Relaxed point defects in Pr2SiO4Te (Pbcm)

Each is one defect in a periodic cell, named by the atoms that it adds and removes. Nearby atoms may have rearranged, and its site needn't be the most stable one. Unless it was free, the lattice is the bulk crystal's, which may come from another functional.

One O vacancy (O31Pr16Si8Te8, charge +2), loosely relaxed in r2SCAN:
63
Lattice="6.3732 -7.2942 0 -6.3732 -7.2942 0 0 0 -11.302" pbc="T T T"
Si -0.659 -9.147 -11.299
Pr -3.811 -9.393 -11.237
Pr 3.947 -5.605 -11.221
Pr -2.327 -5.36 -11.204
O -1.57 -10.454 -10.877
O 1.714 -6.772 -10.901
O -1.655 -3.039 -10.835
O -0.044 -12.99 -10.22
O 0.387 -1.585 -10.068
O 0.352 -8.983 -10.004
O -0.207 -5.281 -10.011
Te -2.633 -7.767 -8.617
Te 2.564 -11.518 -8.461
Te 3.83 -7.844 -8.504
Pr 0.752 -6.984 -8.499
Te 2.614 -4.175 -8.477
Pr -0.688 -3.327 -8.471
Pr -0.659 -10.609 -8.448
Pr -5.692 -7.019 -8.378
O 0.242 -8.877 -6.966
O -0.3 -5.318 -6.968
O -0.279 -12.634 -6.916
O 0.282 -1.662 -6.943
O -1.691 -10.314 -6.088
O 1.715 -6.709 -6.081
O -1.71 -3.065 -6.079
O -4.639 -6.736 -5.892
Pr -3.923 -9.18 -5.754
Pr 2.454 -9.086 -5.669
Si -0.777 -9.021 -5.67
Si 0.715 -5.481 -5.671
Pr -2.463 -5.428 -5.713
Si -0.739 -1.826 -5.65
Si 0.718 -12.784 -5.604
Pr 3.893 -5.467 -5.65
O 4.641 -7.881 -5.256
O -1.804 -7.807 -5.266
O 1.69 -4.229 -5.277
O 1.664 -11.508 -5.224
O 0.26 -9.158 -4.393
O -0.308 -5.643 -4.386
O 0.289 -1.964 -4.374
O -0.317 -12.938 -4.334
Pr 0.597 -11.101 -2.955
Te -2.646 -10.188 -2.901
Pr 5.545 -7.648 -2.859
Pr 0.73 -3.94 -2.864
Pr -0.719 -7.543 -2.772
Te 2.543 -6.742 -2.829
Te -2.592 -3.247 -2.847
Te -4.219 -6.858 -1.965
O -0.539 -12.629 -1.425
O 0.333 -9.256 -1.318
O -0.279 -5.609 -1.27
O 0.278 -2.121 -1.316
O 4.73 -7.891 -0.47
O -1.64 -7.909 -0.384
O 1.81 -4.31 -0.43
Si 0.683 -12.684 -0.338
O 1.701 -11.443 -0.348
Pr 2.494 -9.125 -0.031
Si 0.785 -5.502 -0.014
Si -0.663 -1.829 -0.019

One O vacancy (O31Pr16Si8Te8, charge +1, atomic moments summing to 0.5 μB), relaxed in r2SCAN:
63
Lattice="6.3732 -7.2942 0 -6.3732 -7.2942 0 0 0 -11.302" pbc="T T T"
Pr 3.917 -5.529 -11.289
O -1.643 -10.416 -10.922
O 1.708 -6.743 -10.907
O -1.633 -3.05 -10.872
O 0.366 -1.568 -10.051
O -0.261 -12.689 -10.006
O 0.309 -8.975 -10.014
O -0.27 -5.318 -10.023
Te -2.648 -7.83 -8.609
Te 2.575 -11.55 -8.505
Pr -0.708 -10.638 -8.479
Te 3.801 -7.885 -8.485
Pr 0.716 -6.999 -8.487
Te 2.576 -4.195 -8.491
Pr -0.705 -3.35 -8.481
Pr -5.713 -7.006 -8.375
O 0.264 -8.934 -6.961
O -0.318 -5.323 -6.952
O -0.303 -12.603 -6.911
O 0.283 -1.678 -6.937
O -1.716 -10.342 -6.085
O 1.696 -6.712 -6.066
O -1.716 -3.07 -6.052
O -4.679 -6.72 -5.99
Pr -3.917 -9.135 -5.686
Si -0.751 -9.088 -5.668
Si 0.706 -5.476 -5.663
Si 0.715 -12.758 -5.617
Pr 2.456 -9.084 -5.635
Pr 3.888 -5.452 -5.621
Pr -2.48 -5.446 -5.635
Si -0.738 -1.829 -5.643
O -1.754 -7.852 -5.278
O 1.677 -4.221 -5.265
O 1.694 -11.51 -5.23
O 4.669 -7.866 -5.25
O 0.271 -9.242 -4.382
O -0.311 -5.635 -4.371
O 0.296 -1.974 -4.365
O -0.308 -12.909 -4.336
Te -2.576 -10.381 -2.867
Pr 0.704 -11.21 -2.84
Pr -0.726 -7.595 -2.821
Pr 5.654 -7.596 -2.833
Te 2.567 -6.741 -2.836
Pr 0.715 -3.951 -2.848
Te -2.56 -3.109 -2.815
Te -3.864 -6.74 -2.63
O -0.328 -12.862 -1.292
O 0.324 -9.27 -1.302
O -0.286 -5.626 -1.292
O 0.326 -1.995 -1.3
O 1.712 -11.493 -0.379
O -1.688 -7.903 -0.418
O 4.699 -7.869 -0.428
O 1.735 -4.259 -0.419
Si 0.721 -12.731 -0.027
Pr -3.848 -9.269 -0.014
Si -0.696 -9.134 -0.011
Pr 2.491 -9.111 -0.001
Si 0.745 -5.492 -0.011
Pr -2.396 -5.409 -0.018
Si -0.676 -1.799 -0.009

One Te vacancy (O32Pr16Si8Te7, charge +2), loosely relaxed in r2SCAN:
63
Lattice="6.3732 -7.2942 0 -6.3732 -7.2942 0 0 0 -11.302" pbc="T T T"
Si -0.745 -1.861 -11.294
Si 0.755 -12.721 -11.226
O -1.741 -10.332 -10.874
O -4.687 -6.714 -10.859
O 1.738 -6.706 -10.908
O -1.733 -3.108 -10.876
O 0.284 -8.974 -10.012
O -0.277 -5.323 -10.033
O 0.287 -1.722 -10.003
O -0.254 -12.557 -9.926
Pr -0.816 -10.601 -8.485
Te 3.618 -8.258 -8.485
Te -2.613 -7.445 -8.487
Pr -5.791 -7.092 -8.486
Pr 0.733 -7.018 -8.484
Te 2.608 -4.209 -8.486
Pr -0.637 -3.433 -8.484
O -0.254 -12.558 -7.046
O 0.284 -8.974 -6.957
O 0.287 -1.722 -6.967
O -0.276 -5.322 -6.937
O -1.741 -10.333 -6.095
O -4.687 -6.716 -6.112
O 1.74 -6.707 -6.059
O -1.734 -3.109 -6.092
Si 0.756 -12.722 -5.746
Si -0.73 -9.119 -5.665
Si 0.749 -5.472 -5.654
Si -0.745 -1.862 -5.676
Pr -3.919 -9.09 -5.646
Pr -2.431 -5.476 -5.559
Pr 3.917 -5.41 -5.605
O 1.79 -11.482 -5.495
Pr 2.464 -9.038 -5.538
O 4.695 -7.868 -5.289
O 1.718 -4.219 -5.252
O -1.696 -7.872 -5.239
O -0.243 -12.845 -4.434
O 0.282 -9.313 -4.372
O -0.267 -5.642 -4.359
O 0.278 -2.001 -4.382
Pr 0.711 -11.245 -2.834
Te -2.561 -10.401 -2.836
Pr -0.711 -7.619 -2.834
Pr 5.683 -7.609 -2.834
Te 2.6 -6.767 -2.834
Te -3.826 -6.732 -2.835
Pr 0.732 -3.956 -2.835
Te -2.574 -3.137 -2.834
O 0.282 -9.311 -1.296
O -0.268 -5.641 -1.309
O 0.278 -1.999 -1.285
O -0.245 -12.846 -1.235
O -1.695 -7.87 -0.43
O 4.694 -7.868 -0.381
O 1.716 -4.218 -0.418
O 1.788 -11.481 -0.184
Pr 2.462 -9.035 -0.13
Pr -2.431 -5.474 -0.109
Pr 3.917 -5.409 -0.066
Pr -3.921 -9.091 -0.023
Si -0.73 -9.118 -0.003
Si 0.748 -5.472 -0.015

One Te vacancy (O32Pr16Si8Te7, charge +1, atomic moments summing to 0.4 μB), loosely relaxed in r2SCAN:
63
Lattice="6.3732 -7.2942 0 -6.3732 -7.2942 0 0 0 -11.302" pbc="T T T"
Pr -2.447 -5.471 -11.299
Si -0.735 -1.841 -11.3
Si 0.753 -12.725 -11.239
O -1.716 -10.356 -10.898
O 1.72 -6.712 -10.915
O -1.732 -3.08 -10.896
O -4.671 -6.7 -10.84
O 0.303 -8.986 -10.021
O -0.282 -5.325 -10.024
O 0.288 -1.701 -10.013
O -0.258 -12.568 -9.942
Pr -0.789 -10.617 -8.486
Te 3.689 -8.085 -8.486
Te -2.584 -7.712 -8.487
Pr -5.738 -7.076 -8.485
Pr 0.728 -7.009 -8.486
Te 2.589 -4.217 -8.49
Pr -0.739 -3.416 -8.485
O -0.258 -12.57 -7.027
O 0.287 -1.701 -6.957
O 0.304 -8.986 -6.95
O -0.281 -5.325 -6.948
O -1.716 -10.357 -6.073
O -4.67 -6.701 -6.128
O 1.723 -6.712 -6.055
O -1.732 -3.081 -6.072
Si 0.753 -12.727 -5.73
Pr -3.911 -9.109 -5.656
Si -0.721 -9.125 -5.661
Pr -2.447 -5.472 -5.672
Si 0.736 -5.472 -5.657
Si -0.735 -1.842 -5.669
Pr 2.473 -9.054 -5.563
Pr 3.914 -5.433 -5.629
O 1.763 -11.481 -5.429
O -1.694 -7.876 -5.255
O 4.695 -7.858 -5.271
O 1.712 -4.223 -5.257
O -0.251 -12.866 -4.425
O 0.287 -9.295 -4.362
O -0.288 -5.63 -4.371
O 0.285 -1.992 -4.375
Pr 0.727 -11.243 -2.835
Te -2.567 -10.394 -2.837
Pr -0.741 -7.595 -2.834
Pr 5.685 -7.594 -2.833
Te -3.82 -6.725 -2.831
Te 2.584 -6.747 -2.834
Pr 0.719 -3.955 -2.834
Te -2.578 -3.109 -2.835
O 0.287 -9.295 -1.307
O -0.29 -5.629 -1.298
O 0.285 -1.991 -1.292
O -0.251 -12.863 -1.242
O -1.692 -7.875 -0.415
O 4.695 -7.858 -0.4
O 1.709 -4.223 -0.416
O 1.764 -11.479 -0.237
Pr 2.471 -9.051 -0.108
Pr -3.913 -9.107 -0.015
Si -0.72 -9.125 -0.007
Si 0.735 -5.472 -0.013
Pr 3.915 -5.432 -0.042

One Pr vacancy (O32Pr15Si8Te8, charge -3), relaxed in r2SCAN:
63
Lattice="6.3732 -7.2942 0 -6.3732 -7.2942 0 0 0 -11.302" pbc="T T T"
Si -0.665 -1.774 -11.282
Pr 2.552 -9.338 -11.224
O -1.656 -10.395 -10.903
O -4.834 -6.779 -10.886
O 1.713 -6.726 -10.918
O -1.638 -2.985 -10.848
O -0.338 -12.604 -10.002
O 0.33 -8.996 -10.013
O 0.359 -1.67 -9.989
O -0.174 -5.285 -9.947
Pr -0.747 -3.404 -8.591
Pr -0.724 -10.637 -8.478
Te 3.805 -7.856 -8.469
Pr -5.648 -6.988 -8.523
Pr 0.719 -6.978 -8.536
Te 2.516 -11.449 -8.437
Te -2.595 -7.889 -8.44
Te 2.614 -4.235 -8.434
O 0.299 -1.695 -6.962
O -0.321 -12.605 -6.936
O 0.277 -8.941 -6.927
O -0.307 -5.333 -6.942
O -4.694 -6.705 -6.08
O -1.708 -3.091 -6.061
O -1.692 -10.353 -6.01
O 1.692 -6.718 -6.046
Si 0.699 -12.765 -5.651
Pr 2.458 -9.139 -5.679
Si 0.712 -5.47 -5.652
Pr 3.89 -5.466 -5.651
Si -0.726 -1.843 -5.682
Pr -3.915 -9.097 -5.631
Si -0.726 -9.091 -5.625
Pr -2.476 -5.467 -5.649
O 4.676 -7.879 -5.296
O 1.689 -4.22 -5.257
O 1.675 -11.528 -5.222
O -1.711 -7.847 -5.246
O -0.322 -12.928 -4.368
O -0.306 -5.609 -4.361
O 0.277 -1.993 -4.38
O 0.299 -9.238 -4.344
Te -3.858 -6.781 -2.866
Te 2.615 -6.704 -2.869
Te -2.592 -3.057 -2.868
Pr 0.723 -11.24 -2.781
Te -2.567 -10.381 -2.839
Pr 5.648 -7.602 -2.828
Pr 0.72 -3.955 -2.769
Pr -0.748 -7.538 -2.714
O -0.174 -5.654 -1.362
O -0.337 -12.93 -1.302
O 0.361 -9.265 -1.316
O 0.329 -1.939 -1.292
O -1.638 -7.957 -0.459
O 1.533 -11.453 -0.417
O 4.712 -7.84 -0.402
O 1.71 -4.212 -0.391
Pr -3.82 -8.895 -0.08
Si 0.701 -12.765 -0.002
Si -0.663 -9.165 -0.022
Si 0.705 -5.47 -0.003
Pr 3.869 -5.468 -0.002

One Si vacancy (O32Pr16Si7Te8, charge -4), relaxed in r2SCAN:
63
Lattice="6.3732 -7.2942 0 -6.3732 -7.2942 0 0 0 -11.302" pbc="T T T"
Pr -3.87 -9.092 -11.262
Si -0.702 -9.09 -11.279
Pr -2.764 -5.469 -11.299
O -1.669 -10.345 -10.906
O 1.656 -6.718 -10.893
O -1.682 -3.075 -10.917
O -4.423 -6.954 -10.756
O 0.318 -8.966 -9.995
O -0.314 -5.311 -9.998
O 0.289 -1.719 -10.023
O -0.66 -12.658 -9.699
Pr -5.67 -6.888 -8.778
Te 2.569 -11.515 -8.472
Pr -0.713 -10.711 -8.504
Pr 0.707 -7.001 -8.502
Pr -0.735 -3.348 -8.507
Te -2.486 -7.888 -8.37
Te 3.734 -7.917 -8.444
Te 2.531 -4.162 -8.435
O 0.291 -1.639 -6.996
O -0.269 -12.599 -6.917
O 0.335 -8.985 -6.883
O -0.295 -5.313 -6.936
O 1.706 -6.71 -6.067
O -1.673 -3.055 -6.094
O -1.687 -10.388 -6.016
O -4.616 -6.714 -6.019
Si 0.762 -12.765 -5.652
Pr -3.91 -9.111 -5.721
Pr -2.47 -5.468 -5.652
Si 0.729 -5.472 -5.653
Si -0.705 -1.793 -5.694
Si -0.706 -9.144 -5.616
Pr 2.462 -9.125 -5.592
Pr 3.952 -5.467 -5.648
O 1.753 -11.519 -5.285
O 4.682 -7.847 -5.293
O -1.68 -7.886 -5.216
O 1.7 -4.229 -5.24
O -0.267 -12.935 -4.387
O -0.295 -5.634 -4.371
O 0.336 -1.949 -4.425
O 0.29 -9.295 -4.313
Te -2.645 -10.325 -2.869
Te 2.534 -6.776 -2.873
Te -2.482 -3.068 -2.942
Pr -0.734 -7.599 -2.801
Pr 5.656 -7.53 -2.802
Te -3.808 -6.723 -2.833
Pr 0.711 -3.937 -2.805
Pr 0.701 -11.341 -2.524
O -0.655 -12.875 -1.61
O 0.289 -9.216 -1.283
O -0.314 -5.635 -1.31
O 0.318 -1.971 -1.312
O 1.951 -11.279 -0.552
O -1.686 -7.866 -0.39
O 4.702 -7.891 -0.402
O 1.652 -4.222 -0.416
Pr 2.503 -9.143 -0.04
Si 0.686 -5.472 -0.004
Pr 4.119 -5.469 -0.005
Si -0.701 -1.849 -0.027

One Si vacancy (O32Pr16Si7Te8, charge -3, atomic moments summing to 0.6 μB), loosely relaxed in r2SCAN:
63
Lattice="6.3732 -7.2942 0 -6.3732 -7.2942 0 0 0 -11.302" pbc="T T T"
Si -0.702 -9.085 -11.278
Pr -2.733 -5.501 -11.268
Pr 4.099 -5.492 -11.255
Pr -3.88 -9.125 -11.153
O -1.666 -10.345 -10.917
O 1.664 -6.715 -10.895
O -1.691 -3.071 -10.918
O -4.416 -6.965 -10.748
O 0.325 -8.975 -9.995
O -0.309 -5.303 -10
O 0.265 -1.706 -10.016
O -0.654 -12.657 -9.689
Pr -5.67 -6.885 -8.769
Te 2.56 -11.481 -8.48
Pr -0.708 -10.709 -8.507
Pr 0.706 -6.995 -8.506
Te 2.528 -4.132 -8.451
Pr -0.738 -3.342 -8.512
Te -2.471 -7.856 -8.359
Te 3.756 -7.873 -8.435
O 0.274 -1.641 -7
O -0.248 -12.615 -6.926
O 0.331 -9.02 -6.869
O -0.279 -5.303 -6.947
O 1.7 -6.724 -6.082
O -1.675 -3.074 -6.104
O -1.696 -10.419 -5.97
O -4.612 -6.744 -6.02
Pr -3.927 -9.162 -5.802
Pr 3.956 -5.547 -5.768
Si 0.77 -12.79 -5.65
Pr -2.449 -5.516 -5.692
Si 0.745 -5.468 -5.662
Si -0.714 -1.812 -5.692
Si -0.706 -9.172 -5.595
Pr 2.459 -9.185 -5.625
O 1.773 -11.56 -5.272
O 4.659 -7.882 -5.272
O 1.734 -4.238 -5.254
O -1.659 -7.898 -5.21
O -0.267 -12.95 -4.388
O -0.282 -5.62 -4.383
O 0.325 -1.954 -4.423
O 0.296 -9.33 -4.292
Te -2.503 -3.149 -2.954
Te 2.567 -6.657 -2.883
Te -2.793 -10.003 -2.822
Pr -0.618 -7.551 -2.803
Pr 5.616 -7.515 -2.805
Te -3.75 -6.791 -2.819
Pr 0.67 -3.905 -2.802
Pr 0.694 -11.317 -2.517
O -0.736 -12.805 -1.656
O 0.296 -9.221 -1.283
O -0.302 -5.617 -1.308
O 0.302 -1.949 -1.31
O 1.966 -11.311 -0.577
O 4.678 -7.886 -0.409
O -1.668 -7.848 -0.373
O 1.667 -4.214 -0.414
Pr 2.497 -9.18 -0.01
Si 0.699 -5.462 -0.001
Si -0.716 -1.837 -0.027

One interstitial O atom (O33Pr16Si8Te8, charge -2), loosely relaxed in r2SCAN:
65
Lattice="6.3732 -7.2942 0 -6.3732 -7.2942 0 0 0 -11.302" pbc="T T T"
Pr 2.475 -9.187 -11.252
Si 0.682 -5.681 -11.292
Pr -3.912 -9.297 -11.239
Si -0.711 -8.811 -11.202
Pr -2.386 -5.736 -11.194
O -4.693 -6.749 -10.912
O 1.929 -6.717 -10.883
O -1.726 -3.056 -10.907
O -1.643 -10.194 -10.795
O -0.435 -7.161 -10.714
O -0.291 -12.622 -10.032
O -0.109 -5.017 -9.974
O 0.283 -1.67 -10.001
O 0.471 -9.189 -9.938
Pr 0.701 -7.022 -8.582
Te 2.611 -11.554 -8.476
Pr -0.678 -10.649 -8.522
Pr -5.679 -7 -8.484
Te 2.61 -4.224 -8.485
Pr -0.714 -3.334 -8.48
Te -2.624 -7.905 -8.448
Te 3.814 -7.892 -8.429
O -0.3 -5.337 -6.954
O -0.303 -12.613 -6.94
O 0.305 -8.945 -6.933
O 0.321 -1.665 -6.921
O -4.681 -6.695 -6.057
O -1.703 -10.353 -6.044
O 1.724 -6.701 -6.029
O -1.69 -3.057 -6.028
Si -0.722 -9.109 -5.663
Si 0.719 -5.473 -5.667
Si 0.719 -12.738 -5.65
Pr -3.908 -9.097 -5.628
Pr 2.472 -9.053 -5.624
Pr -2.47 -5.429 -5.648
Pr 3.901 -5.431 -5.624
Si -0.707 -1.815 -5.638
O 1.685 -11.473 -5.283
O -1.714 -7.869 -5.261
O 1.675 -4.203 -5.281
O 4.713 -7.845 -5.241
O -0.297 -12.878 -4.357
O 0.279 -9.259 -4.357
O -0.302 -5.63 -4.377
O 0.309 -1.972 -4.345
Te -2.555 -10.461 -2.866
Te 2.577 -6.765 -2.868
Te -3.829 -6.655 -2.903
Te -2.577 -3.078 -2.854
Pr 0.709 -11.188 -2.781
Pr -0.802 -7.617 -2.831
Pr 5.675 -7.593 -2.815
Pr 0.71 -4.002 -2.788
O -0.318 -5.644 -1.351
O -0.289 -12.918 -1.312
O 0.303 -2.018 -1.282
O 0.284 -9.118 -1.24
O -2.074 -8.08 -0.729
O 1.699 -4.383 -0.496
O 1.697 -11.532 -0.431
O 4.711 -7.859 -0.416
Si 0.735 -12.776 -0.02
Pr 3.907 -5.463 -0.043
Si -0.726 -1.836 0

One interstitial O atom (O33Pr16Si8Te8, charge -1, atomic moments summing to 0.6 μB), loosely relaxed in r2SCAN:
65
Lattice="6.3732 -7.2942 0 -6.3732 -7.2942 0 0 0 -11.302" pbc="T T T"
Si 0.67 -5.685 -11.298
Pr -3.91 -9.332 -11.228
Pr 2.46 -9.206 -11.18
Si -0.726 -8.806 -11.201
Pr -2.385 -5.739 -11.166
O -4.688 -6.738 -10.909
O 1.914 -6.723 -10.872
O -1.724 -3.055 -10.93
O -1.65 -10.188 -10.783
O -0.453 -7.154 -10.725
O -0.286 -12.615 -10.021
O -0.107 -5.01 -9.979
O 0.288 -1.677 -10.006
O 0.447 -9.173 -9.919
Pr 0.678 -7.009 -8.592
Te 2.607 -11.522 -8.478
Pr -0.691 -10.653 -8.52
Pr -5.676 -6.999 -8.487
Te 2.607 -4.206 -8.462
Pr -0.695 -3.341 -8.485
Te -2.613 -7.861 -8.439
Te 3.825 -7.839 -8.438
O -0.288 -5.357 -6.952
O -0.286 -12.629 -6.942
O 0.273 -8.95 -6.943
O 0.314 -1.691 -6.921
O -1.698 -10.387 -6.044
O -4.681 -6.726 -6.037
O 1.721 -6.743 -6.019
O -1.684 -3.089 -5.993
Pr -2.467 -5.524 -5.751
Pr -3.908 -9.198 -5.694
Si -0.738 -9.128 -5.659
Pr 2.453 -9.141 -5.745
Si 0.724 -5.507 -5.658
Pr 3.923 -5.504 -5.671
Si 0.737 -12.748 -5.649
Si -0.707 -1.833 -5.627
O 1.71 -11.483 -5.312
O -1.756 -7.909 -5.25
O 1.691 -4.253 -5.256
O 4.726 -7.854 -5.25
O -0.279 -12.874 -4.355
O 0.272 -9.253 -4.364
O -0.305 -5.644 -4.369
O 0.324 -1.985 -4.339
Te -2.6 -10.543 -2.85
Te 2.68 -6.832 -2.852
Te -3.744 -6.423 -2.875
Pr 0.655 -11.131 -2.765
Te 3.63 -10.037 -2.839
Pr -0.824 -7.613 -2.832
Pr 5.797 -7.533 -2.814
Pr 0.691 -3.978 -2.785
O -0.322 -5.637 -1.369
O -0.276 -12.895 -1.3
O 0.309 -2.017 -1.294
O 0.27 -9.107 -1.234
O -2.095 -8.088 -0.742
O 1.701 -4.407 -0.513
O 1.697 -11.504 -0.408
O 4.741 -7.834 -0.406
Si 0.747 -12.758 -0.005
Pr 3.915 -5.484 -0.012
Si -0.723 -1.828 -0.007

One interstitial Te atom (O32Pr16Si8Te9, charge -2), loosely relaxed in r2SCAN:
65
Lattice="6.3732 -7.2942 0 -6.3732 -7.2942 0 0 0 -11.302" pbc="T T T"
Pr 2.433 -9.094 -11.22
O -1.731 -10.366 -10.969
O 1.757 -6.749 -10.995
O -4.608 -6.661 -10.919
O -1.73 -3.059 -10.938
O -0.256 -12.577 -10.056
O -0.108 -5.168 -10.114
O 0.296 -1.64 -10.116
O 0.145 -8.857 -10.015
Te 2.251 -10.819 -8.479
Pr -0.772 -10.668 -8.48
Te -3.358 -8.974 -8.476
Te 4.029 -7.867 -8.474
Pr 0.728 -7.048 -8.472
Pr -5.564 -6.927 -8.476
Te -2.267 -6.181 -8.478
Te 2.705 -4.793 -8.491
Pr -0.669 -3.366 -8.477
O -0.253 -12.574 -6.903
O 0.145 -8.863 -6.937
O -0.11 -5.171 -6.845
O 0.294 -1.639 -6.835
O -1.731 -10.374 -5.979
O -4.606 -6.66 -6.036
O 1.757 -6.749 -5.969
O -1.729 -3.063 -6.014
Pr 2.434 -9.098 -5.738
Si 0.771 -12.734 -5.633
Si -0.793 -9.09 -5.63
Si 0.838 -5.459 -5.584
Pr 3.968 -5.481 -5.619
Pr -2.381 -5.363 -5.552
Si -0.751 -1.823 -5.612
Pr -3.953 -9.031 -5.479
O 1.714 -11.474 -5.209
O 4.655 -7.873 -5.186
O -1.753 -7.832 -5.228
O 1.817 -4.222 -5.167
O 0.272 -9.235 -4.368
O -0.243 -12.922 -4.34
O -0.219 -5.622 -4.313
O 0.247 -2.004 -4.297
Pr 0.734 -11.204 -2.827
Te -2.514 -10.38 -2.821
Pr -0.697 -7.578 -2.826
Pr 5.628 -7.591 -2.827
Te -3.803 -6.728 -2.828
Te 2.605 -6.704 -2.831
Pr 0.776 -3.942 -2.826
Te -2.58 -3.073 -2.829
O 0.25 -2.002 -1.353
O -0.241 -12.919 -1.316
O 0.272 -9.232 -1.282
O -0.221 -5.622 -1.342
O 4.66 -7.871 -0.468
O 1.815 -4.221 -0.496
O 1.714 -11.474 -0.443
O -1.754 -7.828 -0.426
Pr -3.952 -9.027 -0.161
Si 0.838 -5.459 -0.072
Pr -2.384 -5.358 -0.103
Si 0.77 -12.734 -0.021
Si -0.791 -9.084 -0.02
Pr 3.968 -5.475 -0.043
Si -0.749 -1.821 -0.04

One interstitial Te atom (O32Pr16Si8Te9, charge -1, atomic moments summing to 0.6 μB), loosely relaxed in r2SCAN:
65
Lattice="6.3732 -7.2942 0 -6.3732 -7.2942 0 0 0 -11.302" pbc="T T T"
Pr 2.438 -9.083 -11.238
O -1.715 -10.366 -10.967
O 1.754 -6.72 -10.965
O -4.613 -6.676 -10.915
O -1.728 -3.056 -10.936
O -0.259 -12.597 -10.051
O -0.116 -5.16 -10.065
O 0.28 -1.645 -10.081
O 0.167 -8.857 -10.007
Te 2.337 -10.896 -8.484
Pr -0.697 -10.682 -8.479
Te -3.342 -9.049 -8.476
Te 3.949 -7.85 -8.476
Pr -5.602 -6.956 -8.478
Pr 0.738 -7.02 -8.475
Te -2.296 -6.356 -8.475
Te 2.79 -4.725 -8.48
Pr -0.735 -3.36 -8.477
O -0.256 -12.594 -6.908
O 0.17 -8.862 -6.947
O -0.115 -5.163 -6.888
O 0.279 -1.645 -6.874
O -1.713 -10.371 -5.986
O -4.613 -6.679 -6.039
O 1.755 -6.722 -5.991
O -1.728 -3.059 -6.02
Pr 2.441 -9.088 -5.722
Si 0.768 -12.746 -5.635
Si -0.776 -9.086 -5.638
Pr -2.398 -5.361 -5.557
Si 0.827 -5.439 -5.608
Pr 3.967 -5.448 -5.58
Si -0.752 -1.814 -5.627
Pr -3.949 -9.02 -5.444
O 1.716 -11.486 -5.217
O 4.655 -7.863 -5.203
O -1.746 -7.833 -5.238
O 1.8 -4.199 -5.181
O 0.283 -9.23 -4.372
O -0.243 -12.922 -4.339
O -0.232 -5.609 -4.339
O 0.25 -1.987 -4.314
Pr 0.738 -11.205 -2.827
Te -2.515 -10.386 -2.825
Pr -0.682 -7.575 -2.825
Pr 5.621 -7.588 -2.827
Te -3.797 -6.734 -2.827
Te 2.585 -6.71 -2.828
Pr 0.75 -3.943 -2.825
Te -2.579 -3.075 -2.83
O -0.243 -12.922 -1.318
O 0.282 -9.226 -1.279
O -0.236 -5.608 -1.312
O 0.252 -1.985 -1.339
O 4.657 -7.861 -0.453
O 1.796 -4.198 -0.475
O 1.714 -11.484 -0.441
O -1.748 -7.83 -0.415
Pr -3.949 -9.018 -0.205
Pr -2.4 -5.358 -0.091
Pr 3.967 -5.444 -0.077
Si 0.767 -12.745 -0.02
Si -0.778 -9.081 -0.013
Si 0.824 -5.438 -0.044
Si -0.751 -1.812 -0.027

One interstitial Pr atom (O32Pr17Si8Te8, charge +3), loosely relaxed in r2SCAN:
65
Lattice="6.3732 -7.2942 0 -6.3732 -7.2942 0 0 0 -11.302" pbc="T T T"
Si 0.741 -5.474 -11.275
Si -0.799 -8.971 -11.166
O -1.818 -7.678 -11.209
O -4.628 -6.632 -10.982
O -1.707 -3.07 -10.991
O -1.695 -10.298 -10.917
O 1.794 -6.683 -10.94
O 0.252 -1.612 -10.109
O -0.276 -12.59 -10.039
O -0.262 -5.43 -9.95
O 0.198 -8.799 -9.861
Pr -0.559 -10.716 -8.477
Te -3.541 -9.083 -8.477
Te 3.888 -8.406 -8.478
Pr 1.34 -7.067 -8.477
Pr -5.817 -7.017 -8.478
Pr -1.626 -6.988 -8.479
Te 3.105 -4.776 -8.477
Te -3.542 -4.618 -8.477
Pr -0.415 -3.387 -8.479
O 0.197 -8.798 -7.093
O -0.262 -5.43 -7.007
O -0.275 -12.592 -6.917
O 0.25 -1.614 -6.848
O -1.692 -10.302 -6.04
O 1.793 -6.685 -6.015
O -4.628 -6.635 -5.97
O -1.71 -3.07 -5.96
Si -0.799 -8.973 -5.787
O -1.818 -7.681 -5.739
Si 0.741 -5.474 -5.682
Si 0.733 -12.706 -5.627
Si -0.774 -1.794 -5.592
Pr 2.453 -8.972 -5.502
Pr 3.932 -5.311 -5.494
Pr -4.001 -8.947 -5.441
Pr -2.508 -5.237 -5.384
O 1.648 -4.16 -5.33
O 1.635 -11.385 -5.247
O 4.632 -7.824 -5.209
O 0.177 -9.037 -4.456
O -0.277 -5.627 -4.383
O -0.272 -12.857 -4.319
O 0.232 -1.94 -4.281
Pr 0.638 -11.154 -2.827
Te -2.557 -10.331 -2.828
Pr -0.667 -7.503 -2.829
Pr 5.621 -7.532 -2.828
Te -3.779 -6.727 -2.824
Te 2.533 -6.7 -2.832
Pr 0.699 -3.921 -2.827
Te -2.619 -3.069 -2.828
O 0.233 -1.939 -1.373
O -0.27 -12.856 -1.334
O -0.277 -5.627 -1.272
O 0.175 -9.032 -1.197
O 1.635 -11.383 -0.405
O 4.633 -7.824 -0.447
Pr -2.506 -5.235 -0.268
O 1.647 -4.159 -0.325
Pr 2.451 -8.968 -0.153
Pr -4 -8.942 -0.212
Pr 3.935 -5.308 -0.162
Si -0.772 -1.793 -0.062
Si 0.733 -12.703 -0.026
